Relaxed structures: amorphous Hf77Al23 oxynitride with 5% N

A learned potential made each cell by melting and quenching, and DFT then relaxed it at 0 K.

A cell of the glass, with its volume free (Al9Hf27N3O63), relaxed in r2SCAN+rVV10:
102
Lattice="10.6613 0 0 0 10.6613 0 0 0 10.6613" pbc="T T T"
O 6.548 1.396 0.113
O 1.079 0.912 0.494
Hf 8.955 8.084 0.615
O 6.096 4.008 0.68
O 3.892 5.7 0.731
Hf 10.43 2.428 0.772
O 8.654 3.598 0.752
O 2.416 8.098 0.845
O 8.927 0.901 1.048
Al 0.58 5.287 1.013
O 3.711 0.233 1.29
O 7.505 6.589 1.343
Hf 5.73 10.034 1.296
Hf 1.473 9.767 1.433
Hf 4.179 3.786 1.52
O 10.046 6.533 1.507
O 5.212 8.138 1.54
Hf 7.232 2.468 1.788
O 7.7 9.1 2.13
O 0.278 3.786 2.212
Hf 3.369 7.07 2.273
O 10.204 9.165 2.295
O 1.604 5.918 2.355
O 2.69 2.816 2.546
Al 8.91 10.474 2.524
O 5.274 2.409 2.584
O 7.283 0.713 2.925
Hf 6.717 7.438 3.021
Hf 3.639 1.132 3.197
O 3.748 5.008 3.156
O 1.884 8.32 3.211
O 1.847 0.123 3.305
O 4.946 10.141 3.298
Hf 0.034 7.144 3.367
O 8.045 3.189 3.534
O 9.791 1.007 3.589
Hf 1.625 4.244 3.727
O 8.67 6.963 3.768
O 4.587 7.432 3.922
O 6.487 5.551 3.98
Hf 8.472 4.992 4.327
O 10.492 5.266 4.26
Al 1.606 9.545 4.618
Hf 7.957 1.343 4.772
O 6.681 8.451 4.781
Hf 4.659 5.499 4.87
Al 0.161 1.439 4.977
O 1.499 2.621 5.039
O 2.263 5.796 5.027
Hf 4.88 9.372 5.115
O 0.385 8.242 5.239
O 3.834 0.856 5.25
O 8.798 10.194 5.511
O 2.962 8.896 5.635
O 6.382 0.153 5.717
O 0.754 -0.001 5.797
O 9.508 2.215 5.914
O 6.89 2.615 6.011
O 4.131 3.845 5.985
Al 7.493 9.175 6.152
O 8.237 4.975 6.275
Hf 1.963 7.222 6.373
O 4.258 6.452 6.555
Al 10.154 9.397 6.565
Hf 2.941 2.091 6.673
Al 5.965 1.382 6.903
O 8.729 8.075 6.876
O 0.22 6.282 7.198
O 6.03 8.937 7.219
Hf 8.384 3.138 7.45
Al 3.646 4.948 7.407
O 2.254 3.775 7.629
Hf 9.006 6.276 7.655
O 1.026 8.781 7.824
N 4.575 1.722 8.018
O 2.44 6.243 8.128
O 9.496 10.283 8.102
O 2.012 1.15 8.243
O 7.227 1.478 8.224
O 9.809 4.289 8.239
Hf 0.961 4.835 8.685
N 7.229 4.151 8.8
O 4.522 4.634 8.887
Hf 0.527 0.049 9.091
Hf 5.89 8.517 9.125
Hf 5.722 2.948 9.393
O 3.996 7.688 9.359
O 9.888 1.697 9.467
Hf 1.956 7.888 9.503
Hf 8.196 0.473 9.707
O 6.26 6.584 9.66
O 8.932 6.637 9.66
Hf 3.505 0.81 9.777
Al 4.596 6.094 9.844
O 2.287 9.878 9.894
O 4.997 10.123 9.95
O 1.019 6.258 10.192
N 7.51 9.282 10.205
O 0.815 3.874 10.474
Hf 7.684 5.213 10.514
O 0.001 9.106 10.468
O 3.9 2.628 10.561

A cell of the glass, with its volume free (Al7Hf27N3O60), relaxed in r2SCAN+rVV10:
97
Lattice="10.5803 0 0 0 10.5803 0 0 0 10.5803" pbc="T T T"
O 8.629 6.163 0.033
N 4.341 8.602 0.218
O 1.266 4.184 0.635
Hf 7.019 1.586 0.688
O 4.011 5.575 0.828
Hf 10.128 2.967 1.045
O 6.621 5.299 0.953
O 1.687 9.732 0.97
Al 2.761 2.201 1.337
Hf 0.625 8.028 1.358
Hf 5.995 8.949 1.436
O 3.722 0.754 1.662
O 1.086 1.734 1.886
O 8.827 1.728 1.911
Hf 2.361 5.157 1.933
Hf 8.212 6.053 2.01
O 3.585 3.507 2.148
O 6.961 10.544 2.149
Hf 5.357 4.561 2.207
O 2.166 7.113 2.324
Al 1.023 0.014 2.352
O 6.359 2.748 2.397
O 10.109 9.58 2.389
O 9.313 4.221 2.516
O 10.139 6.655 2.619
N 7.287 7.789 2.615
O 4.689 9.062 3.09
O 4.521 6.152 3.394
O 6.991 5.154 3.501
Hf 8.387 9.503 3.521
Hf 3.811 0.351 3.604
Hf 8.012 2.703 3.572
O 1.565 4.44 3.627
N 2.115 9.79 3.663
Hf 3.243 7.824 3.86
O 8.448 0.815 4.348
O 2.954 1.983 4.321
Hf 10.333 5.158 4.272
Hf 6.211 6.923 4.472
O 9.282 3.543 4.968
O 9.913 9.083 5.016
O 1.605 7.529 5.089
O 7.431 8.429 5.103
Al 1.114 9.391 5.171
O 5.066 0.389 5.254
O 6.86 2.809 5.286
O 4.611 7.975 5.449
O 9.017 6.155 5.536
Hf 2.454 3.43 5.562
O 0.64 0.567 5.718
O 0.81 4.762 5.938
O 3.305 5.234 5.908
Al 5.651 1.868 6.076
O 6.329 5.688 6.079
Hf 9.304 0.968 6.238
O 2.459 9.606 6.418
O 4.328 2.951 6.546
Hf 7.956 4.332 6.511
Hf 8.939 8.004 6.468
Hf 4.453 9.629 6.707
Hf 1.714 6.342 6.834
O 8.187 10.095 6.932
O 1.765 2.58 7.345
O 8.771 2.548 7.4
Hf 4.784 5.149 7.355
O 0.292 7.82 7.477
Hf 1.612 0.526 7.576
O 6.042 1.02 7.59
O 6.3 3.752 7.918
O 3.392 6.798 7.903
O 10.263 0.609 8.084
O 3.64 0.529 8.22
O 8.449 5.207 8.154
O 8.089 8.054 8.249
O 5.433 8.877 8.151
O 1.132 5.321 8.465
Hf 7.025 9.945 8.657
Hf 4.805 2.246 8.841
O 3.702 4.062 8.786
Al 9.276 1.884 8.983
O 1.841 9.648 9.033
Hf 1.74 3.651 9.139
O 5.623 6.02 9.081
Al 0.86 8.208 9.119
Hf 7.166 4.713 9.615
O 8.129 0.763 9.736
O 0.185 2.428 9.762
Hf 3.911 6.897 9.899
Al 8.515 7.718 9.88
O 5.527 0.489 10.185
O 2.963 2.013 10.165
O 10.092 8.374 10.24
O 1.784 7.218 10.309
Hf 3.374 10.291 10.322
O 5.868 3.056 10.371
O 8.459 3.166 10.364
O 7.276 8.812 10.455

A cell of the glass, with its volume free (Al8Hf27N4O60), relaxed in r2SCAN+rVV10:
99
Lattice="10.5518 0 0 0 10.5518 0 0 0 10.5518" pbc="T T T"
O 0.41 3.34 0.006
O 7.687 3.279 0.072
O 10.253 8.471 0.172
O 8.906 0.244 0.344
Hf 3.678 9.185 0.282
O 3.276 3.661 0.402
O 6.691 5.901 0.558
Hf 3.95 1.799 0.729
O 1.078 6.569 0.788
O 4.763 7.482 0.822
Hf 1.694 4.686 0.865
Hf 4.852 5.011 0.94
Hf 0.177 1.458 1.024
O 7.337 8.334 1.271
O 9.136 5.556 1.431
O 5.375 3.26 1.615
O 6.961 0.722 1.738
O 2.066 1.385 1.685
O 4.438 0.169 1.853
Hf 7.34 2.726 2.009
O 3.19 5.598 2.085
Hf 0.552 7.973 2.059
N 2.54 8.751 2.132
O 9.373 2.498 2.188
Hf 8.495 9.787 2.15
O 0.041 10.127 2.208
Hf 7.6 6.567 2.379
O 1.214 3.869 2.654
Hf 4.072 7.434 2.849
O 5.607 5.958 2.897
O 9.243 8.049 2.948
Hf 9.846 4.396 3.087
O 7.662 4.492 3.211
Hf 2.152 0.053 3.361
Hf 5.672 0.426 3.573
N 0.315 6.2 3.681
O 6.294 2.296 3.772
O 5.194 8.733 3.891
O 0.751 1.246 4.025
O 7.465 9.933 3.974
Hf 2.279 4.917 4.119
O 3.788 0.737 4.346
O 4.003 3.968 4.38
O 3.025 6.796 4.449
O 7.591 7.069 4.378
Hf 5.899 4.375 4.601
Al 6.68 8.494 4.816
O 9.658 3.685 4.887
Hf 9.661 7.179 5.058
O 1.737 9.341 5.074
O 1.495 3.87 5.591
Hf 0.377 2.062 5.708
Al 2.401 7.809 5.711
O 9.351 9.121 5.807
O 5.805 0.357 5.861
O 8.897 1.601 5.997
Al 4.122 1.082 6.103
O 5.862 5.765 6.072
O 6.708 3.354 6.164
O 2.397 1.729 6.271
O 0.794 7.414 6.349
O 8.82 5.873 6.365
Hf 7.829 0.082 6.634
Hf 8.605 3.746 6.587
N 6.755 8.59 6.636
Al 0.384 9.271 6.568
Al 2.841 3.438 6.768
O 3.244 5.133 6.866
O 0.512 0.417 7.031
O 4.448 2.63 7.043
O 3.601 7.817 6.976
Hf 7.118 6.633 7.333
O 3.653 10.504 7.441
O 10.187 3.213 7.655
Hf 5.045 9.061 7.695
O 7.063 1.511 8.065
O 7.482 4.579 8.246
Hf 2.025 0.94 8.292
Hf 5.89 3.186 8.269
O 0.262 8.862 8.341
O 2.085 2.947 8.403
Hf 3.675 6.171 8.385
O 5.466 7.193 8.634
O 8.391 10.096 8.552
Al 0.664 3.996 8.848
O 10.11 5.498 9.126
O 4.879 4.759 9.347
O 1.955 5.39 9.296
O 7.867 7.061 9.274
Hf 0.716 7.209 9.414
O 2.718 7.94 9.517
Al 9.872 9.858 9.541
O 0.533 0.643 9.745
N 5.681 9.5 9.726
Hf 7.015 0.532 9.87
O 5.405 1.889 9.856
O 3.135 0.411 10
Hf 8.34 5.141 10.067
Al 6.405 7.721 10.268

A cell of the glass, with its volume free (Al9Hf27N3O63), relaxed in r2SCAN+rVV10:
102
Lattice="10.582 0 0 0 10.582 0 0 0 10.582" pbc="T T T"
O 5.91 9.925 0.332
N 3.595 1.196 0.394
O 4.626 4.214 0.361
O 3.55 8.559 0.533
O 8.436 0.252 0.58
O 0.821 1.728 0.565
O 9.316 5.949 0.765
O 10.483 9.448 0.823
Al 4.216 10.144 0.812
O 6.42 2.016 0.948
Hf 5.256 6.136 0.884
Hf 10.437 3.937 1.056
O 8.839 2.588 1.178
Al 6.884 0.311 1.426
O 2.17 3.717 1.391
Hf 0.14 7.499 1.413
O 6.884 5.163 1.647
O 3.221 6.116 1.58
Hf 10.07 0.703 1.941
Hf 2.395 1.745 1.98
O 0.696 5.536 2.194
Al 8.334 6.079 2.382
O 8.99 7.777 2.402
Hf 7.234 3.245 2.505
O 4.173 9.931 2.538
O 1.385 0.21 2.634
O 5.282 7.199 2.654
Hf 3.29 7.914 2.747
O 0.273 2.594 2.776
O 1.329 8.318 2.772
O 8.989 4.473 2.86
O 6.838 10.253 3.113
Hf 2.327 4.698 3.247
O 5.812 2.024 3.451
O 9.784 10.035 3.572
O 3.036 2.659 3.699
O 8.282 2.052 3.821
O 4.369 4.889 3.8
O 7.701 6.595 3.946
Al 5.225 9.623 3.904
Al 0.931 9.648 4.007
O 2.467 6.485 4.112
Hf 8.26 8.694 4.21
Hf 9.84 3.389 4.382
O 6.696 4.238 4.51
Hf 5.836 6.26 4.542
O 3.77 8.66 4.588
Al 6.867 1.017 4.66
Hf 4.845 3.191 4.741
O 1.177 3.977 4.866
O 6.228 8.384 4.889
O 1.655 0.236 5.195
O 5.24 0.107 5.338
O 1.087 8.497 5.438
O 7.988 10.505 5.556
O 10.225 1.879 5.652
O 9.142 7.919 5.721
Hf 1.77 2.12 5.82
O 9.185 4.631 5.953
Hf 2.249 7.001 6.027
O 6.376 2.144 6.103
O 4.412 6.72 6.145
O 3.67 2.465 6.154
Al 8.732 6.381 6.296
O 6.992 6.036 6.362
Hf 4.801 8.936 6.501
Hf 7.203 3.942 6.722
Al 1.616 9.798 6.72
O 5.176 4.257 6.777
Hf 9.123 0.774 6.925
O 1.296 5.718 7.224
N 2.885 8.534 7.364
O 10.515 9.99 7.418
O 2.564 0.68 7.479
Hf 4.782 1.596 7.582
O 8.519 2.667 7.674
O 1.107 2.767 7.655
O 6.036 7.92 7.813
Hf 5.272 5.982 7.887
Hf 10.576 4.406 8.013
O 9.299 6.1 7.98
O 5.228 10.257 8.098
O 7.995 0.043 8.595
O 6.856 4.946 8.659
O 3.606 2.64 8.952
O 6.143 2.214 9.051
O 10.047 1.282 9.167
Hf 6.751 9.119 9.229
Hf 1.834 1.466 9.259
N 3.903 6.363 9.397
Hf 2.599 8.131 9.402
O 8.649 8.235 9.439
Hf 9.946 9.854 9.51
O 1.518 9.953 9.487
Hf 8.234 6.1 9.648
Hf 8.177 2.112 9.745
O 9.112 4.026 9.746
O 0.965 4.287 9.806
O 1.25 6.974 10.27
O 6.537 7.165 10.298
Al 4.871 2.514 10.379
Hf 2.676 5.1 10.462

A cell of the glass, with its volume free (Al7Hf27N3O60), relaxed in r2SCAN+rVV10:
97
Lattice="10.5091 0 0 0 10.5091 0 0 0 10.5091" pbc="T T T"
Hf 3.244 3.383 0.268
O 4.476 7.499 0.292
O 7.28 8.825 0.282
Hf 0.2 1.913 0.398
O 1.123 6.213 0.388
O 8.668 0.948 0.522
O 6.979 3.744 0.479
O 1.118 3.711 0.559
Hf 6.839 1.686 0.697
O 3.654 10.391 0.739
O 2.108 8.41 0.903
O 0.568 10.447 0.929
O 4.939 2.525 1.275
O 4.408 4.976 1.475
O 6.743 6.198 1.45
O 5.892 0.163 1.638
O 9.443 8.565 1.558
Al 4.196 1.037 1.949
O 2.618 1.966 1.923
Al 4.867 6.749 1.865
Al 1.774 6.088 2.014
Hf 7.594 8.013 2.249
Hf 0.815 8.914 2.234
Hf 5.996 4.116 2.331
O 10.336 2.028 2.585
O 9.109 4.536 2.626
O 5.601 8.257 2.605
O 7.175 2.422 2.783
O 2.241 4.568 2.792
O 3.275 6.816 2.852
N 0.674 7.017 3.134
Hf 1.533 2.792 3.373
O 5.46 5.773 3.644
O 4.563 0.811 3.714
Al 3.711 5.127 3.745
Hf 8.85 2.833 3.754
O 4.547 3.522 3.846
O 7.655 9.501 3.779
O 8.032 6.847 3.893
Hf 9.744 5.819 3.962
O 1.56 9.532 3.986
Hf 5.58 9.675 4.077
O 0.265 4.068 4.643
Hf 2.19 7.559 4.672
N 2.389 1.893 4.938
Al 4.197 2.146 4.862
O 8.008 4.295 5.045
O 4.043 8.686 4.992
O 2.758 5.671 5.178
Hf 6.6 5.993 5.339
O 9.067 1.537 5.359
O 0.323 6.656 5.699
Hf 8.414 10.067 5.667
Hf 1.745 0.102 5.812
O 6.329 10.417 5.879
O 5.978 7.599 6.337
O 10.409 9.897 6.329
O 5.424 4.844 6.389
Hf 1.167 4.859 6.399
O 8.575 8.234 6.447
O 4.868 2.104 6.503
O 2.026 8.478 6.494
Al 8.312 4.181 6.811
O 7.943 5.854 7.016
O 3.341 0.12 7.088
O 1.106 1.607 7.14
Hf 4.243 8.645 7.14
O 10.015 3.898 7.191
O 2.719 4.031 7.301
Hf 0.042 8.033 7.33
O 8.201 0.316 7.622
Hf 6.372 1.232 7.579
O 7.619 2.794 7.605
Hf 9.715 1.756 7.746
Hf 3.037 2.1 7.794
O 3.693 6.859 7.891
Hf 7.317 7.526 8.023
O 0.834 6.066 8.14
Hf 4.553 5.002 8.153
O 5.909 8.981 8.406
O 9.048 8.242 8.829
O 4.468 3.127 9.027
O 1.079 8.569 9.038
O 6.238 5.93 9.058
O 3.555 9.106 9.112
O 10.396 0.444 9.199
O 6.023 0.841 9.527
O 9.784 2.955 9.468
N 2.243 1.758 9.694
Hf 0.08 4.92 9.679
O 3.114 5.164 9.735
Hf 2.623 7.177 9.724
O 8.861 5.692 9.967
Hf 2.042 10.19 9.96
Hf 9.212 9.604 10.31
Al 7.232 5.378 10.427
Hf 5.265 9.378 10.421

A cell of the glass, with its volume free (Al9Hf27N3O63), relaxed in r2SCAN+rVV10:
102
Lattice="10.591 0 0 0 10.591 0 0 0 10.591" pbc="T T T"
O 7.222 6.377 0.372
O 3.202 8.37 0.415
O 8.312 3.088 0.518
Al 4.852 3.812 0.491
Al 7.066 1.356 0.6
Al 5.01 9.07 0.732
O 5.663 0.155 0.766
O 9.716 5.356 1.04
O 2.608 5.54 1.216
Hf 9.755 9.365 1.289
O 0.543 7.822 1.546
O 8.314 0.377 1.564
O 0.687 2.65 1.551
O 3.727 2.893 1.65
O 1.095 10.525 1.621
O 5.528 4.863 1.885
O 5.886 8.184 2.018
O 6.315 2.228 2.055
Hf 9.384 3.6 2.147
O 3.938 9.764 2.202
Hf 4.61 1.072 2.396
Hf 6.975 6.519 2.402
Al 10.254 6.495 2.427
Hf 2.249 8.586 2.351
Hf 2.17 4.05 2.456
O 8.735 7.475 2.512
O 0.288 4.841 3.145
O 9.835 9.934 3.263
Hf 0.731 0.997 3.391
N 7.86 4.509 3.357
Hf 5.98 3.723 3.482
O 3.465 7.532 3.504
O 6.19 0.012 3.561
Hf 8.152 0.607 3.59
N 9.572 2.164 3.695
O 2.148 2.285 3.84
Hf 5.121 8.834 3.89
O 1.664 9.611 3.997
O 0.344 7.149 4.089
O 4.659 2.268 4.168
N 2.757 4.867 4.23
O 5.941 6.944 4.241
O 4.02 10.508 4.507
O 7.061 2.111 4.741
Hf 10.311 8.829 5.017
Hf 8.582 3.474 5.172
Hf 0.91 5.483 5.23
Hf 4.072 6.335 5.162
O 8.573 10.123 5.26
O 5.037 4.453 5.376
O 0.665 0.513 5.451
Hf 3.239 3.208 5.481
Hf 5.554 0.942 5.607
O 9.453 5.183 5.589
O 3.963 8.415 5.859
Hf 2.578 10.047 5.87
O 6.165 9.574 6.046
O 8.871 7.78 6.176
O 1.297 3.601 6.348
O 2.442 6.287 6.338
O 3.604 1.31 6.428
O 1.148 8.594 6.422
Al 7.894 9.221 6.642
O 9.131 2.159 6.656
O 7.324 4.082 6.7
Al 9.072 6.215 7.058
O 5.281 6.477 7.106
O 0.235 6.071 7.247
Hf 10.541 0.838 7.279
O 6.076 1.798 7.397
O 3.868 3.539 7.494
Hf 5.557 4.6 7.636
Al 1.557 7.167 7.735
Hf 5.121 8.487 7.681
O 9.178 10.083 7.696
O 1.79 0.206 7.841
Hf 7.836 2.556 8.186
O 7.111 8.821 8.211
Hf 0.91 4.041 8.284
O 4.213 10.179 8.297
O 3.258 7.747 8.4
O 9.496 4.25 8.559
O 8.153 6.464 8.584
Hf 3.872 1.702 8.674
O 10.556 2.096 8.848
O 1.878 5.639 9.018
O 6.872 4.036 9.145
O 0.906 8.222 9.069
Hf 2.405 9.41 9.286
O 2.206 2.842 9.399
Al 8.654 10.111 9.36
O 7.7 0.99 9.529
Al 7.242 7.651 9.656
O 4.646 5.044 9.774
O 5.46 8.042 9.859
O 5.129 2.393 10.034
Hf 8.412 4.991 10.09
Hf 3.29 6.398 10.146
O 10.242 10.515 10.187
O 2.82 0.585 10.292
Hf 1.039 1.463 10.527
O 8.385 8.77 10.461
